Relaxed crystal structures

Cu3GaSe3 (Cm), relaxed in r2SCAN:
{"group": "Cm", "cell": {"a": 13.5, "b": 3.988, "c": 5.722, "beta": 115.21}, "sites": [["Ga", "2a", 0.5, 0, 0.25], ["Cu", "2a", 0.8355, 0, 0.6075], ["Cu", "2a", 0.1503, 0, 0.8652], ["Cu", "2a", 0.7487, 0, 0.1235], ["Se", "2a", 0.0014, 0, -0.0063], ["Se", "2a", 0.3405, 0, 0.3413], ["Se", "2a", 0.6674, 0, 0.6473]]}

AuGaSe2 (C2), relaxed in r2SCAN:
{"group": "C2", "cell": {"a": 4.944, "b": 6.071, "c": 6.445, "beta": 91.24}, "sites": [["Ga", "2a", 0, 0, 0], ["Au", "2b", 0, 0.7271, 0.5], ["Se", "4c", 0.8124, 0.2955, 0.2215]]}

CuGaAs2Se2 (Cm), relaxed in r2SCAN:
{"group": "Cm", "cell": {"a": 13.082, "b": 3.774, "c": 6.017, "beta": 105.94}, "sites": [["Cu", "2a", 0.848, 0, 0.13], ["Ga", "2a", 0.5176, 0, 0.7542], ["As", "2a", 0.7113, 0, 0.7776], ["As", "2a", 0.2022, 0, 0.4994], ["Se", "2a", 0.0028, 0, -0.012], ["Se", "2a", 0.37, 0, 0.3913]]}

GaAsSe (Pm), relaxed in r2SCAN:
{"group": "Pm", "cell": {"a": 7, "b": 3.724, "c": 6.247, "beta": 106.08}, "sites": [["Ga", "1a", 0.101, 0, 0.026], ["Ga", "1b", 0.8651, 0.5, 0.452], ["As", "1a", 0.4536, 0, 0.0382], ["As", "1b", 0.5026, 0.5, 0.3163], ["Se", "1a", 0.0791, 0, 0.4209], ["Se", "1b", 0.8858, 0.5, 0.862]]}

GaAs3Se2 (Pm), relaxed in r2SCAN:
{"group": "Pm", "cell": {"a": 7.505, "b": 3.713, "c": 5.847, "beta": 106.97}, "sites": [["Ga", "1a", 0.101, 0, 0.026], ["As", "1b", 0.8491, 0.5, 0.4292], ["As", "1a", 0.43, 0, 0.0555], ["As", "1b", 0.4639, 0.5, 0.3533], ["Se", "1a", 0.1023, 0, 0.4493], ["Se", "1b", 0.8791, 0.5, 0.858]]}

GaSbSe (Pm), relaxed in r2SCAN:
{"group": "Pm", "cell": {"a": 7.361, "b": 3.923, "c": 6.194, "beta": 102.48}, "sites": [["Ga", "1a", 0.095, 0, 0.019], ["Ga", "1b", 0.8646, 0.5, 0.4586], ["Sb", "1a", 0.4528, 0, 0.0085], ["Sb", "1b", 0.4972, 0.5, 0.3458], ["Se", "1a", 0.058, 0, 0.4125], ["Se", "1b", 0.9006, 0.5, 0.8732]]}

GaAsSe (Pnma), relaxed in r2SCAN:
{"group": "Pnma", "cell": {"a": 13.422, "b": 3.71, "c": 6.255}, "sites": [["Ga", "4c", 0.3051, 0.25, -0.0028], ["As", "4c", 0.4773, 0.25, 0.8737], ["Se", "4c", 0.3035, 0.25, 0.3962]]}
